Relaxed surfaces of DyNi2B2 (C2/c)

Miller indices refer to the conventional cell with roughly a = 8.4 Å, b = 5.2 Å, c = 6.8 Å, beta = 126.9°. A slab's termination, or an adsorbate's site, needn't be the most stable one. Unless it was free, the lattice is the bulk crystal's, which may come from another functional.

A (11-1) slab (8 B, 4 Dy and 8 Ni atoms), relaxed in RPBE:
20
Lattice="5.0017 0 0 -1.3482 5.9783 0 0 0 22.5601" pbc="T T F"
Dy 3.827 1.321 7.808
Ni 2.466 3.791 8.048
B 1.302 2.272 8.492
Ni 0.124 3.9 9.033
Ni 1.41 0.395 9.146
B 3.488 5.107 9.103
B 1.723 5.231 9.274
B 0.305 2.012 9.924
Ni 4.167 0.389 10.566
Dy 2.739 3.019 10.759
Dy 0.27 5.451 11.801
Ni 0.19 2.103 11.994
B 4.052 0.48 12.636
B 1.285 3.239 13.286
Ni 2.947 2.096 13.414
B -0.479 3.363 13.457
Ni 2.884 4.57 13.527
B 3.055 0.22 14.068
Ni 0.542 4.679 14.512
Dy 0.529 1.171 14.752

A (11-1) slab with N added as an adsorbate (8 B, 4 Dy, 1 N and 8 Ni atoms), relaxed in RPBE with the first 10 atoms held:
21
Lattice="5.0017 0 0 -1.3482 5.9783 0 0 0 22.5601" pbc="T T F"
Dy 3.827 1.321 6.558
Ni 2.466 3.791 6.798
B 1.302 2.272 7.242
Ni 0.124 3.9 7.783
Ni 1.41 0.395 7.896
B 3.488 5.107 7.853
B 1.723 5.231 8.024
B 0.305 2.012 8.674
Ni 4.167 0.389 9.316
Dy 2.739 3.019 9.509
Dy 0.266 5.474 10.56
Ni 0.198 2.1 10.75
B 4.054 0.486 11.418
Ni 2.92 2.13 12.049
B 1.257 3.277 11.997
B -0.505 3.406 12.157
Ni 2.86 4.577 12.192
B 3.087 0.249 12.853
Ni 0.544 4.573 13.352
Dy 0.477 1.305 13.644
N 2.437 0.321 14.1
